Relaxed point defects in La4Nd4O7S4 (Cm)

Each is one defect in a periodic cell, named by the atoms that it adds and removes. Nearby atoms may have rearranged, and its site needn't be the most stable one. Unless it was free, the lattice is the bulk crystal's, which may come from another functional.

La in place of one S atom (La13Nd12O21S11, charge +2, atomic moments summing to 0.5 μB), loosely relaxed in r2SCAN:
57
Lattice="-6.8923 0 6.9649 6.8936 0 6.9639 -6.8929 12.0571 0.0005" pbc="T T T"
La -0.192 0.019 0.26
Nd -3.012 6.046 1.071
O -0.733 2.19 1.218
S 2.05 0.033 2.223
S -4.873 8.062 2.208
La -6.72 10.094 3.292
La 0.05 1.927 3.367
O -2.364 5.988 3.426
O -2.405 2.051 3.626
Nd -9.536 11.82 4.399
O -0.64 8.057 4.521
Nd 3.787 0.066 4.605
Nd -3.16 4.069 4.572
Nd -3.019 8.062 4.556
O -7.289 11.991 4.642
La -5.298 0.95 5.2
S 1.91 6.008 5.701
S -4.976 6.099 5.701
S -4.916 10.025 5.738
S 1.942 2.078 5.762
O -2.44 0.048 6.78
La -6.935 4.003 6.842
O -2.396 4.049 6.792
La 0 8.028 6.844
O -9.252 8.071 6.796
La 0.058 0.032 6.928
O 4.436 4.062 6.889
O -2.426 8.01 6.85
La -6.877 8.062 6.95
O -2.49 12.044 6.891
La 0.005 4.048 6.965
Nd -3.04 2.04 8.041
O -0.691 2.051 8.011
Nd -3.037 6.044 8.021
O -0.655 6.027 8.032
O -7.545 6.083 8.04
O -0.664 9.926 8.003
Nd -3.011 9.995 8.044
Nd -9.889 10.11 8.021
Nd 3.84 2.056 8.122
O -7.533 10.087 8.054
S -4.942 4.043 9.214
S 1.974 4.076 9.18
S -4.939 8.065 9.19
S 2.031 0.032 9.362
La -0.127 2.219 10.271
La -0.004 6.01 10.316
La -6.887 6.112 10.285
La -6.895 10.016 10.34
O -2.456 2.027 10.354
O -2.398 6.134 10.364
O -2.188 9.785 10.393
O -9.249 10.165 10.418
Nd -3.065 4.064 11.545
O -0.72 4.178 11.504
Nd -3.155 8 11.538
S -4.898 10.147 12.664

La in place of one S atom (La13Nd12O21S11, charge -2, atomic moments summing to 0.5 μB), loosely relaxed in r2SCAN:
57
Lattice="-6.8923 0 6.9649 6.8936 0 6.9639 -6.8929 12.0571 0.0005" pbc="T T T"
La -0.141 0.03 0.359
Nd -3.004 6.041 1.066
O -0.684 2.203 1.221
S -4.895 8.061 2.233
S 2.113 0.019 2.304
La 0.062 1.946 3.417
O -2.376 6.012 3.4
La -6.813 10.144 3.395
O -2.389 10.054 3.425
O -2.322 2.083 3.566
Nd -3.121 4.046 4.547
O -0.652 7.998 4.536
Nd 4.016 0.084 4.613
Nd -3.023 8.069 4.56
Nd -9.675 12.031 4.565
O -7.387 12.055 4.713
S 1.952 6.048 5.707
S -4.958 6.064 5.688
S 2.002 2.081 5.769
S -4.881 10.039 5.751
La -6.916 3.975 6.821
O -2.425 4.053 6.789
O -9.234 8.029 6.838
La -0.006 8.1 6.829
La -0.031 4.083 6.945
O 4.453 4.067 6.869
O -2.446 8.044 6.851
O -9.263 12.053 6.888
La 0.074 0.012 6.992
O 4.412 0.018 6.973
La -6.869 8.028 6.956
O -0.699 2.054 7.898
Nd -3.053 2.011 8.002
O -7.532 6.017 8.024
Nd -3.037 6.054 8.007
O -0.672 6.125 7.963
O -7.514 10.02 8.035
Nd 3.879 2.072 8.093
O -0.67 9.906 8.129
Nd -3.006 10.035 8.078
Nd -9.867 10.082 8.074
S 2.109 0.026 9.194
S -4.934 4.054 9.182
S 2.045 4.098 9.156
S -4.872 8.053 9.2
La -0.142 2.358 10.18
O -2.488 2.135 10.293
La -0.033 6.013 10.26
La -6.9 6.093 10.297
O -2.404 6.128 10.332
La -6.886 10.012 10.358
O -2.3 9.974 10.462
Nd -3.066 4.08 11.526
Nd -3.077 8.044 11.542
O -0.716 4.225 11.557
La 1.01 0.334 11.749
S -4.816 10.013 12.768

La in place of one S atom (La13Nd12O21S11, charge +4, atomic moments summing to 0.4 μB), loosely relaxed in r2SCAN:
57
Lattice="-6.8923 0 6.9649 6.8936 0 6.9639 -6.8929 12.0571 0.0005" pbc="T T T"
Nd -3.015 6.055 1.077
O -0.785 2.142 1.233
S 1.991 0.114 2.128
S -4.854 8.049 2.177
La -6.642 10.038 3.207
La -0.057 1.922 3.411
O -2.354 6.022 3.436
O -2.642 1.963 3.882
Nd -9.429 11.537 4.231
Nd -3.013 8.091 4.542
O -0.635 8.103 4.494
Nd 3.668 0.032 4.576
Nd -3.138 4.205 4.617
O -7.256 11.918 4.601
La -4.64 1.064 5.267
S 1.894 5.984 5.722
S -4.98 6.119 5.726
S -4.934 10.022 5.73
S 1.897 2.074 5.768
O -2.665 0.237 6.632
O 4.408 0.025 6.809
O -2.389 4.057 6.847
O -2.409 8.002 6.836
La 0.003 8.013 6.815
O -9.276 8.095 6.784
La 0.032 0.057 6.897
O 4.419 4.049 6.92
La -6.952 4.062 6.919
La -6.899 8.09 6.946
La 0.006 4.056 7.013
La 6.67 0.051 7.131
O -0.605 9.979 7.891
O -7.553 6.104 8.046
Nd -2.985 9.964 7.971
Nd -9.928 10.134 7.966
O -7.592 10.17 7.994
O -0.674 2.025 8.095
Nd 3.779 2.03 8.118
O -0.648 6.037 8.073
Nd -3.036 6.059 8.052
Nd -3 2.124 8.163
S -4.955 8.099 9.177
S -4.97 4.024 9.258
S 1.985 4.041 9.269
S 2.013 0.036 9.404
O -2.092 9.541 10.25
La -0.101 2.187 10.347
La -6.864 6.146 10.295
La -6.914 10.062 10.323
O -2.412 1.999 10.423
La -0.01 5.987 10.354
O -2.398 6.068 10.408
O -9.285 10.208 10.383
Nd -3.19 7.924 11.532
Nd -3.072 4.047 11.589
O -0.692 4.082 11.558
S -4.897 10.203 12.594

Nd in place of one O atom (La12Nd13O20S12, charge +1), loosely relaxed in r2SCAN:
57
Lattice="-6.8923 0 6.9649 6.8936 0 6.9639 -6.8929 12.0571 0.0005" pbc="T T T"
O -0.584 2.105 1.12
Nd -3.012 6.071 1.114
S 1.938 0.002 2.162
S -4.909 8.031 2.261
La 0.056 1.915 3.368
La -6.852 10.124 3.377
O -2.303 2.164 3.516
O -2.356 5.985 3.462
Nd -3.008 12.051 4.212
Nd -3.029 0.001 4.488
O -0.616 8.016 4.537
O -0.663 0.003 4.57
Nd -3.17 4.075 4.599
Nd -2.983 8.074 4.586
S -4.988 1.967 5.688
S 1.909 2.198 5.671
S 1.946 5.966 5.736
S -4.946 6.087 5.739
S -5.02 9.857 5.659
O -2.379 4.039 6.829
O -9.282 8.016 6.824
O -9.394 12.049 6.844
La -6.848 4.042 6.866
O -2.362 7.907 6.899
La 0.049 8.015 6.857
La -7.095 12.045 6.88
Nd -4.018 12.032 6.852
La 0.012 4.03 7.004
La -6.896 8.019 6.975
La -0.053 12.051 6.981
Nd -3.074 2.046 7.969
O -0.695 2.007 7.985
Nd -9.968 10 7.971
O -7.582 10.031 7.998
O -7.529 6.038 8.081
Nd -3.011 5.981 8.069
O -0.633 6.016 8.077
O -0.576 9.944 8.086
Nd 3.985 2.305 8.203
Nd -2.882 9.749 8.181
S -4.917 4.023 9.231
S 1.995 4.093 9.222
S -4.925 8.001 9.2
S 1.87 0.034 9.348
O -2.375 2.046 10.239
O -9.276 10.022 10.231
La -0.018 2.133 10.285
La 0.016 5.986 10.333
La -6.865 6.081 10.334
La -6.893 9.943 10.296
O -2.377 6.07 10.412
O -2.32 9.916 10.477
O -0.627 4.045 11.521
Nd -2.984 3.996 11.554
Nd -3.164 7.99 11.554
S -4.99 10.095 12.654
O -2.364 4.139 13.869

Nd in place of one O atom (La12Nd13O20S12, charge -1), loosely relaxed in r2SCAN:
57
Lattice="-6.8923 0 6.9649 6.8936 0 6.9639 -6.8929 12.0571 0.0005" pbc="T T T"
O -0.569 2.107 1.13
Nd -3.015 6.07 1.117
S 1.989 0.005 2.149
S -4.918 8.034 2.26
La 0.028 1.953 3.371
O -2.382 6.032 3.45
La -6.867 10.122 3.364
O -2.347 2.133 3.533
Nd -2.978 12.046 4.211
Nd -9.93 12.055 4.476
O -0.662 0 4.55
Nd -3.12 4.077 4.595
O -0.638 8.025 4.578
Nd -3 8.082 4.6
S -4.983 1.987 5.678
S 1.878 2.155 5.664
S 1.951 5.989 5.741
S -4.942 6.071 5.745
S -5.015 9.903 5.668
O -2.387 4.036 6.841
O -9.277 8.019 6.839
O -9.376 12.053 6.807
Nd 3.028 0.007 6.875
La -6.855 4.029 6.869
O -2.374 7.909 6.911
La 0.04 8.023 6.872
La -7.044 12.052 6.86
La 6.812 0.001 6.965
La -0.004 4.032 6.974
La -6.894 8.021 6.982
Nd -3.069 2.03 7.965
O -0.688 2.002 7.985
Nd -9.961 10.021 7.961
O -7.578 10.05 7.985
O -7.533 6.027 8.077
Nd -3.012 5.98 8.086
O -0.637 6.019 8.079
O -0.566 9.953 8.083
Nd 3.982 2.283 8.196
Nd -2.91 9.782 8.174
S -4.919 4.028 9.221
S 2.01 4.086 9.222
S -4.874 7.983 9.22
S 1.851 0 9.342
O -2.404 2.084 10.217
O -9.294 9.973 10.218
La -0.038 2.101 10.297
La 0.007 5.973 10.342
La -6.901 6.086 10.34
La -6.925 9.951 10.304
O -2.378 6.031 10.416
O -2.348 9.925 10.488
O -0.631 4.037 11.534
Nd -2.997 3.977 11.561
Nd -3.116 7.982 11.556
S -4.983 10.064 12.643
O -2.376 4.149 13.865

Nd in place of one O atom (La12Nd13O20S12, charge -3), loosely relaxed in r2SCAN:
57
Lattice="-6.8923 0 6.9649 6.8936 0 6.9639 -6.8929 12.0571 0.0005" pbc="T T T"
O -0.584 2.137 1.137
Nd -3.02 6.083 1.1
S 1.995 0.01 2.144
S -4.911 8.036 2.243
La 0.021 1.947 3.369
O -2.383 6.038 3.435
La -6.898 10.076 3.366
O -2.356 2.153 3.534
O -9.267 10.07 3.634
Nd 3.885 0.002 4.242
Nd -3.033 0.039 4.498
O -0.614 8.036 4.543
O -0.644 0.034 4.57
Nd -3.113 4.096 4.6
Nd -2.991 8.098 4.568
S -5.035 9.882 5.631
S -4.993 2.01 5.692
S 1.872 2.093 5.686
S 1.949 5.993 5.735
S -4.962 6.076 5.73
O -2.479 0.014 6.822
O -2.39 4.022 6.834
O -2.364 7.857 6.77
O -9.269 8.027 6.827
La -0.131 0.01 6.856
La -6.869 4.039 6.866
La -0.003 4.015 6.949
La 0.02 8.012 6.909
Nd -3.823 11.96 6.909
La 6.794 0.017 6.97
La -6.898 8.027 6.983
Nd -9.952 10.031 7.944
Nd -3.067 2.044 7.967
O -0.688 2.006 8
O -0.613 5.934 8.043
O -0.497 10.025 8.037
O -7.569 10.064 7.976
O -7.542 6.031 8.072
Nd -2.981 6.056 8.133
Nd 3.953 2.261 8.187
Nd -2.784 9.618 8.288
S -4.931 4.026 9.218
S 2.008 4.099 9.221
S -4.92 7.982 9.219
S 1.853 0.048 9.342
O -2.415 2.081 10.218
O -9.295 9.985 10.199
La -0.048 2.121 10.304
La -0.049 6.024 10.328
La -6.892 6.095 10.342
La -6.919 9.975 10.312
O -2.429 5.871 10.459
Nd -3.057 7.981 11.461
Nd -3.012 3.936 11.59
O -0.634 4.021 11.554
S -4.988 10.067 12.644
O -2.395 4.144 13.885

Nd in place of one O atom (La12Nd13O20S12, charge -2, atomic moments summing to 0.5 μB), loosely relaxed in r2SCAN:
57
Lattice="-6.8923 0 6.9649 6.8936 0 6.9639 -6.8929 12.0571 0.0005" pbc="T T T"
O -0.578 2.109 1.141
Nd -3.018 6.071 1.128
S 1.961 0.007 2.155
S -4.926 8.032 2.264
O -2.401 9.871 3.276
La 0.033 1.947 3.378
La -6.86 10.128 3.371
O -2.352 2.126 3.526
O -2.386 6.025 3.456
Nd -2.856 12.055 4.098
Nd -9.924 12.055 4.455
O -0.651 0.001 4.559
Nd -3.117 4.063 4.606
O -0.626 8.007 4.591
Nd -2.996 8.063 4.615
S -4.982 1.989 5.676
S 1.87 2.186 5.67
S -5.028 9.87 5.67
S 1.949 6.003 5.75
S -4.943 6.056 5.752
Nd 3.01 0.002 6.786
O -9.286 8.015 6.849
O -9.394 12.05 6.751
La -6.861 4.016 6.873
O -2.394 4.043 6.854
O -2.38 7.907 6.926
La 0.036 8.035 6.877
La -7.072 12.049 6.904
La 6.816 0.002 6.964
La -0.015 4.045 6.98
La -6.903 8.007 6.982
O -0.682 2.034 7.949
Nd -3.06 1.988 7.988
O -7.568 10.011 7.963
Nd -9.949 10.061 7.991
O -7.538 6.017 8.09
Nd -3.015 5.978 8.097
O -0.641 6.037 8.088
O -0.573 9.952 8.092
Nd 3.969 2.266 8.19
Nd -2.917 9.797 8.168
S -4.928 4.029 9.222
S 2.016 4.085 9.226
S -4.876 7.986 9.226
S 1.865 0.002 9.3
O -2.402 2.181 10.239
La -0.038 2.093 10.286
La 0.007 5.975 10.346
La -6.902 6.084 10.347
La -6.931 9.961 10.3
O -2.381 6.043 10.419
O -2.347 9.925 10.479
O -0.618 4.053 11.543
Nd -2.992 3.998 11.575
Nd -3.111 7.994 11.568
S -4.98 10.062 12.642
O -2.38 4.154 13.873

Nd in place of one O atom (La12Nd13O20S12, charge -4, atomic moments summing to 0.5 μB), loosely relaxed in r2SCAN:
57
Lattice="-6.8923 0 6.9649 6.8936 0 6.9639 -6.8929 12.0571 0.0005" pbc="T T T"
O -0.536 2.083 1.117
Nd -3.008 6.035 1.138
S 1.96 0.006 2.157
S -4.929 8.031 2.249
La 0.009 1.967 3.383
La -6.885 10.106 3.38
O -2.412 6.115 3.47
O -2.366 2.049 3.61
O -9.255 10.009 3.605
Nd -2.868 12.052 4.138
Nd -3.039 -0.001 4.485
Nd -3.08 4.076 4.547
O -0.624 0.003 4.587
O -0.607 8.016 4.568
Nd -3.002 8.086 4.601
S -4.99 2.006 5.692
S 1.859 2.173 5.668
S 1.942 6.01 5.739
S -4.948 6.054 5.74
S -5.021 9.882 5.672
Nd 3.054 0.011 6.84
O -2.396 4.038 6.839
O -2.374 7.871 6.833
O -9.29 8.02 6.841
O -9.389 12.054 6.772
La -0.155 -0.001 6.901
La -6.877 4.031 6.884
La 0.022 8.023 6.881
La -0.025 4.039 6.961
La -6.914 8.017 6.967
La -0.12 12.053 6.952
Nd -3.059 1.996 7.98
O -0.682 2.033 7.954
O -7.571 10.025 7.951
Nd -9.95 10.058 7.981
Nd -3.003 6.017 8.103
O -0.636 5.992 8.071
O -7.535 6.06 8.058
O -0.533 9.972 8.07
Nd -2.857 9.702 8.239
Nd 4.037 2.359 8.258
S -4.928 4.027 9.205
S 1.975 4.089 9.225
S -4.911 7.972 9.227
S 1.858 0.006 9.318
O -2.401 2.172 10.225
O -9.291 9.887 10.225
La -0.041 2.093 10.298
La -0.024 6 10.346
La -6.929 6.057 10.34
La -6.928 9.962 10.301
O -2.412 5.944 10.431
O -0.608 4.041 11.534
Nd -3.073 7.978 11.514
Nd -3.004 3.97 11.569
S -4.985 10.048 12.65
O -2.383 4.174 13.8

Nd in place of one S atom (La12Nd13O21S11, charge +1, atomic moments summing to 1 μB), loosely relaxed in r2SCAN:
57
Lattice="-6.8923 0 6.9649 6.8936 0 6.9639 -6.8929 12.0571 0.0005" pbc="T T T"
O -0.555 1.813 1.035
Nd -2.98 5.996 1.072
S -4.904 8.019 2.257
La -6.904 10.181 3.27
La -0.06 1.936 3.445
O -2.405 2.03 3.416
O -2.353 5.976 3.426
Nd 3.668 0.004 4.407
Nd -3.112 4.036 4.526
O -0.718 0.005 4.643
Nd -3.036 8.019 4.574
O -0.641 8.03 4.625
Nd -9.949 12.049 4.607
S -4.955 2.002 5.631
S 1.946 2.06 5.683
S -4.939 6.009 5.725
S 1.978 6.025 5.704
S -5.009 9.977 5.661
O -2.232 4.15 6.683
La -0.456 11.885 6.65
O -9.203 7.979 6.777
O -2.678 12.027 6.839
O 4.499 3.946 6.915
La -6.861 3.955 6.903
O -2.473 7.998 6.864
La -0.01 8.051 6.903
La -6.868 12.024 6.894
La 0.124 4.091 6.969
La -6.852 7.98 6.985
O -2.6 0.047 7.101
Nd -4.907 0.551 8.048
O -0.393 1.962 7.969
Nd 3.841 1.986 8.048
O -7.513 5.927 8.031
O -0.6 6.121 8.04
O -7.49 10.042 8.023
O -0.841 9.993 7.99
Nd -2.957 6.039 8.05
Nd -9.82 9.889 8.083
Nd -3.159 9.974 8.065
Nd -2.637 2.356 8.155
S -4.871 3.891 9.212
S 2.051 4.05 9.177
S -4.859 7.977 9.209
S -4.944 12.033 9.285
La 0.084 2.139 10.313
La 0.004 5.926 10.319
La -6.905 6.125 10.303
La -6.896 9.911 10.302
O -2.353 6.117 10.445
O -2.417 10.029 10.428
O -9.254 10.078 10.398
O -2.251 1.94 10.485
Nd -2.96 4.016 11.549
Nd -3.125 8.044 11.523
O -0.602 4.049 11.625
S -4.97 10.184 12.836

Nd in place of one S atom (La12Nd13O21S11, charge +3), loosely relaxed in r2SCAN:
57
Lattice="-6.8923 0 6.9649 6.8936 0 6.9639 -6.8929 12.0571 0.0005" pbc="T T T"
O -0.461 1.961 0.827
Nd -3.038 6.064 1.107
S 1.995 0.05 2.157
S -4.905 8.102 2.226
La 0.057 1.97 3.274
O -2.259 2.126 3.307
O -2.389 6.028 3.437
La -6.905 10.027 3.407
Nd -9.716 12.047 4.325
O -0.652 8.095 4.537
O -0.563 0.004 4.562
Nd 3.66 0.028 4.578
Nd -3.083 4.022 4.588
Nd -3.051 8.05 4.559
S 1.94 2.065 5.686
S 1.95 6.014 5.711
S -4.957 6.08 5.722
S -4.998 10.033 5.722
Nd -5.012 0.92 6.427
O -2.718 0.254 6.709
O -2.29 4.046 6.836
O -2.483 7.984 6.839
La 0.044 0.052 6.864
La -6.902 4.146 6.868
O 4.485 4.056 6.891
La -0.027 7.972 6.857
O -9.294 8.1 6.863
O -2.611 11.973 6.851
La 0.075 4.065 6.954
La -6.933 8.081 6.978
La -0.452 11.727 7.249
Nd 3.86 2.086 8
Nd -3.017 6.036 8.031
O -0.635 6.05 8.045
O -7.589 10.183 8.025
O -0.537 2.006 8.084
O -7.564 6.065 8.051
Nd -3.211 9.884 8.084
Nd -9.922 10.082 8.053
Nd -2.79 2.183 8.215
O -0.848 9.735 8.166
S -4.882 4.001 9.172
S 2.046 4.053 9.191
S -4.952 8.024 9.241
S 1.959 0.05 9.266
La 0.006 6.016 10.333
La -6.925 6.112 10.332
La -6.899 10.036 10.348
La 0.096 2.192 10.36
O -2.371 6.108 10.412
O -2.391 9.958 10.432
O -9.261 10.198 10.416
O -2.283 1.96 10.495
O -0.619 4.077 11.542
Nd -3.002 4.074 11.555
Nd -3.15 8.029 11.57
S -4.994 10.2 12.712

Nd in place of one S atom (La12Nd13O21S11, charge -1), loosely relaxed in r2SCAN:
57
Lattice="-6.8923 0 6.9649 6.8936 0 6.9639 -6.8929 12.0571 0.0005" pbc="T T T"
Nd -3.019 6.007 1.023
O -0.635 2.011 1.098
S 2.074 0.003 2.198
S -4.923 8.023 2.192
O -2.387 5.975 3.345
O -2.467 9.945 3.344
O -2.288 2.038 3.436
La 0.085 1.955 3.36
La -6.811 10.11 3.363
Nd -3.089 4.02 4.506
Nd -3.073 8.005 4.547
Nd -2.911 12.055 4.498
Nd -2.81 0.001 4.563
O -0.516 0.002 4.588
O -0.714 7.906 4.563
S 2.005 2.01 5.72
S -4.846 2.086 5.715
S -4.944 6.018 5.665
S 1.95 6.04 5.657
S -4.888 10.044 5.722
La -6.9 3.973 6.829
O -2.36 4.079 6.765
O -9.257 7.981 6.778
La -0.01 8.082 6.828
O -2.364 0.007 6.87
O 4.471 0.003 6.912
O 4.466 3.992 6.859
La 0.016 4.068 6.874
La -6.886 7.991 6.889
O -2.428 8.058 6.864
La 0.06 0.001 7.015
O -0.665 2.086 7.879
O -7.561 9.982 7.877
Nd -3.007 2.026 7.976
Nd 3.893 2.013 8.039
O -7.541 5.961 7.971
Nd -3.015 6.043 7.994
O -0.641 6.084 7.981
Nd -9.903 10.034 7.979
Nd -3.001 10.04 8.041
O -0.637 10.044 8.064
S 2.036 4.062 9.133
S -4.844 8.001 9.135
S -4.922 4.036 9.155
La -0.109 2.314 10.2
La -7.001 9.742 10.201
O -2.466 2.112 10.308
La -0.008 6.017 10.262
La -6.908 6.052 10.254
O -2.378 6.089 10.317
O -2.29 10.02 10.403
Nd -5.811 12.053 11.124
Nd -3.068 4.052 11.51
O -0.71 4.149 11.519
Nd -3.094 8.04 11.472
S -4.845 9.974 12.69
La -0.012 0.001 13.908

Nd in place of one S atom (La12Nd13O21S11, charge -3), loosely relaxed in r2SCAN:
57
Lattice="-6.8923 0 6.9649 6.8936 0 6.9639 -6.8929 12.0571 0.0005" pbc="T T T"
La -0.093 0.017 0.345
Nd -3.005 6.034 1.057
O -0.679 2.18 1.216
S -4.896 8.062 2.231
S 2.132 0.023 2.313
La 0.049 1.933 3.419
O -2.377 6.016 3.393
O -2.381 10.04 3.428
La -6.842 10.166 3.402
O -2.325 2.078 3.556
Nd -3.129 4.042 4.528
O -0.65 7.991 4.523
Nd 4.028 0.074 4.621
Nd -3.026 8.063 4.563
Nd -9.727 12.049 4.598
O -0.531 0.004 4.72
S 1.956 6.046 5.705
S -4.957 6.062 5.689
S 1.999 2.079 5.769
S -4.877 10.038 5.751
O -2.422 4.049 6.733
La -6.912 3.965 6.831
O -9.24 8.028 6.837
O -2.449 8.049 6.843
La -0.008 8.116 6.823
O 4.46 4.059 6.869
La -6.869 8.028 6.944
O -9.266 12.045 6.906
La 0.068 0.002 6.994
O 4.436 0.017 6.981
La -0.045 4.076 6.984
O -0.688 2.01 7.855
O -0.657 6.174 7.938
Nd -3.029 2.039 8.036
O -7.53 6.02 8.022
Nd -3.008 6.022 8.027
O -7.517 10 8.045
Nd 3.883 2.059 8.086
O -0.675 9.901 8.141
Nd -3.007 10.04 8.077
Nd -9.873 10.089 8.083
S 2.047 4.097 9.143
S 2.095 0.025 9.201
S -4.923 4.052 9.182
S -4.866 8.044 9.191
La -0.147 2.398 10.164
La -0.04 5.991 10.235
La -6.898 6.086 10.291
O -2.486 2.085 10.358
O -2.397 6.182 10.358
La -6.879 10.003 10.353
O -2.321 10.005 10.459
Nd -3.044 4.083 11.492
Nd -3.082 8.068 11.547
O -0.704 4.23 11.594
Nd 0.983 0.345 11.722
S -4.832 10.049 12.767

Nd in place of one S atom (La12Nd13O21S11, charge +2, atomic moments summing to 0.7 μB), loosely relaxed in r2SCAN:
57
Lattice="-6.8923 0 6.9649 6.8936 0 6.9639 -6.8929 12.0571 0.0005" pbc="T T T"
O -0.578 1.996 0.903
Nd -3.05 6.073 1.102
S 2.02 0.052 2.146
S -4.917 8.096 2.219
La 0.053 1.966 3.283
O -2.284 2.102 3.343
O -2.385 6.021 3.429
La -6.893 10.036 3.378
Nd -9.712 12.045 4.339
O -0.66 8.078 4.536
Nd 3.696 0.014 4.578
Nd -3.078 4.023 4.593
Nd -3.054 8.04 4.551
O -7.422 12.054 4.554
S 1.941 2.074 5.696
S 1.94 6.017 5.706
S -4.959 6.07 5.722
S -4.992 10.01 5.715
Nd -4.962 0.96 6.44
O -2.595 0.208 6.757
O -2.283 4.054 6.838
O -2.486 7.982 6.838
O -9.289 8.094 6.849
La 0.041 0.05 6.861
La -6.933 4.127 6.875
O 4.453 4.072 6.89
La -0.03 7.994 6.851
O -2.647 11.983 6.902
La 0.08 4.065 6.965
La -6.929 8.084 6.977
La -0.46 11.783 7.165
Nd 3.848 2.085 8.023
Nd -3.018 6.03 8.037
O -7.576 6.067 8.046
O -0.636 6.063 8.042
Nd -9.913 10.094 8.037
O -7.577 10.167 8.021
O -0.503 2.014 8.078
O -0.829 9.789 8.121
Nd -3.196 9.891 8.089
Nd -2.76 2.183 8.221
S -4.894 3.989 9.162
S 2.039 4.066 9.213
S -4.948 8.018 9.229
S 1.952 0.034 9.275
La -0.003 6.009 10.33
La -6.922 6.108 10.323
La -6.921 10.034 10.346
La 0.086 2.171 10.38
O -2.383 6.098 10.404
O -2.365 9.939 10.413
O -9.289 10.15 10.39
O -2.283 1.963 10.513
O -0.641 4.087 11.543
Nd -3.016 4.06 11.555
Nd -3.153 8.035 11.556
S -4.985 10.23 12.705

Nd in place of one S atom (La12Nd13O21S11, charge -2, atomic moments summing to 0.5 μB), loosely relaxed in r2SCAN:
57
Lattice="-6.8923 0 6.9649 6.8936 0 6.9639 -6.8929 12.0571 0.0005" pbc="T T T"
La -0.106 0.025 0.338
Nd -3.004 6.04 1.063
O -0.676 2.186 1.215
S -4.898 8.061 2.235
S 2.12 0.02 2.312
La 0.056 1.943 3.418
O -2.375 6.006 3.4
O -2.384 10.05 3.426
La -6.826 10.155 3.4
O -2.322 2.082 3.554
Nd -3.125 4.043 4.544
O -0.652 7.997 4.534
Nd 4.025 0.081 4.615
Nd -3.024 8.068 4.561
Nd -9.718 12.048 4.589
O -0.521 0.004 4.707
S 1.951 6.047 5.706
S -4.958 6.062 5.688
S -4.883 10.041 5.75
S 2.003 2.078 5.766
La -6.913 3.969 6.824
O -2.425 4.048 6.782
O -9.239 8.03 6.835
La -0.008 8.105 6.832
O 4.459 4.062 6.868
O -2.447 8.048 6.85
O -9.263 12.053 6.901
La 0.07 0.01 6.986
O 4.43 0.018 6.98
La -0.03 4.079 6.959
La -6.873 8.028 6.953
O -0.693 2.043 7.898
Nd -3.043 2.013 8.016
O -7.531 6.016 8.022
Nd -3.032 6.052 8.009
O -0.671 6.133 7.956
O -7.516 10.016 8.037
Nd 3.883 2.066 8.089
O -0.672 9.918 8.131
Nd -3.009 10.041 8.078
Nd -9.872 10.083 8.077
S 2.096 0.033 9.202
S -4.929 4.051 9.183
S 2.049 4.098 9.154
S -4.872 8.049 9.196
La -0.119 2.357 10.183
O -2.472 2.127 10.306
La -0.032 6.005 10.253
La -6.9 6.091 10.296
O -2.401 6.136 10.338
La -6.885 10.004 10.353
O -2.314 9.993 10.457
Nd -3.057 4.079 11.522
Nd -3.086 8.056 11.54
O -0.706 4.217 11.562
Nd 0.994 0.324 11.728
S -4.831 10.037 12.766

Nd in place of one S atom (La12Nd13O21S11, charge +4, atomic moments summing to 0.4 μB), relaxed in r2SCAN:
57
Lattice="-6.8923 0 6.9649 6.8936 0 6.9639 -6.8929 12.0571 0.0005" pbc="T T T"
La -0.209 0.057 0.179
Nd -3.014 6.052 1.073
O -0.782 2.138 1.239
S 1.992 0.103 2.152
S -4.851 8.045 2.174
La -6.63 10.025 3.21
La -0.057 1.925 3.42
O -2.357 6.025 3.432
O -2.641 1.962 3.887
Nd -9.413 11.518 4.226
Nd -3.013 8.092 4.54
O -0.635 8.106 4.492
Nd 3.67 0.034 4.582
Nd -3.147 4.207 4.603
O -7.252 11.912 4.599
Nd -4.562 1.048 5.24
S 1.891 5.982 5.721
S -4.984 6.119 5.722
S -4.93 10.021 5.735
S 1.896 2.075 5.773
O -2.662 0.234 6.636
O 4.416 0.025 6.819
O -2.415 4.048 6.843
O -2.41 8.005 6.834
La 0.002 8.012 6.815
O -9.277 8.099 6.782
La 0.03 0.059 6.9
O 4.425 4.044 6.921
La -6.946 4.056 6.92
La -6.898 8.092 6.944
La -0.013 4.052 7.005
O -0.599 9.977 7.897
O -7.549 6.104 8.043
Nd -3.043 6.058 8.049
Nd -2.98 9.964 7.973
Nd -9.929 10.136 7.968
O -7.592 10.169 7.998
O -0.685 2.019 8.079
Nd 3.78 2.032 8.118
O -0.659 6.036 8.064
Nd -3.018 2.117 8.167
S -4.958 8.104 9.18
S -4.975 4.025 9.263
S 1.981 4.05 9.25
S 2.006 0.055 9.426
O -2.087 9.53 10.247
La -0.109 2.21 10.334
La -0.016 5.987 10.345
La -6.867 6.143 10.296
La -6.916 10.073 10.328
O -2.416 2.003 10.425
O -2.404 6.069 10.408
O -9.283 10.21 10.388
Nd -3.193 7.922 11.532
Nd -3.075 4.048 11.593
O -0.695 4.084 11.561
S -4.901 10.227 12.596
